Relaxed crystal structures

AgSbO3 (F-43m), relaxed in r2SCAN:
{"group": "F-43m", "cell": {"a": 10.28}, "sites": [["Ag", "16e", 0.6068, 0.6068, 0.6068], ["Sb", "16e", 0.1255, 0.1255, 0.1255], ["O", "24f", 0.1995, 0, 0], ["O", "24g", 0.0505, 0.25, 0.25]]}

AgAsO3 (F-43m), relaxed in r2SCAN:
{"group": "F-43m", "cell": {"a": 9.668}, "sites": [["Ag", "16e", 0.6095, 0.6095, 0.6095], ["As", "16e", 0.1254, 0.1254, 0.1254], ["O", "24f", 0.1954, 0, 0], ["O", "24g", 0.0536, 0.25, 0.25]]}

AgAsO3 (Fd-3m), relaxed in r2SCAN:
{"group": "Fd-3m", "origin": 2, "cell": {"a": 9.668}, "sites": [["Ag", "16d", 0.5, 0.5, 0.5], ["As", "16c", 0, 0, 0], ["O", "48f", 0.3207, 0.125, 0.125]]}

AgSbO3 (C2/m), relaxed in SCAN:
{"group": "C2/m", "cell": {"a": 5.219, "b": 9.465, "c": 5.836, "beta": 98.57}, "sites": [["Ag", "4h", 0, 0.3571, 0.5], ["Sb", "4g", 0, 0.1609, 0], ["O", "4i", 0.1584, 0, 0.1922], ["O", "8j", 0.2212, 0.3031, 0.1955]]}

AgSbO3 (Cmce), relaxed in SCAN:
{"group": "Cmce", "cell": {"a": 9.237, "b": 5.365, "c": 11.39}, "sites": [["Ag", "8f", 0, 0.5125, 0.2031], ["Sb", "8d", 0.1694, 0, 0], ["O", "8f", 0, 0.1166, 0.0972], ["O", "16g", 0.3096, 0.1926, 0.0974]]}

AgSbO3 (Cmcm), relaxed in SCAN:
{"group": "Cmcm", "cell": {"a": 3.016, "b": 11.106, "c": 7.471}, "sites": [["Ag", "4c", 0, 0.2588, 0.25], ["Sb", "4a", 0, 0, 0], ["O", "4c", 0, 0.9393, 0.25], ["O", "8f", 0, 0.6155, 0.0494]]}

AgSbO3 (Pmma), relaxed in r2SCAN:
{"group": "Pmma", "cell": {"a": 7.473, "b": 3.035, "c": 5.757}, "sites": [["Ag", "2e", 0.25, 0, 0.4637], ["Sb", "2b", 0, 0.5, 0], ["O", "2f", 0.25, 0.5, 0.1185], ["O", "4i", 0.0483, 0, 0.7806]]}
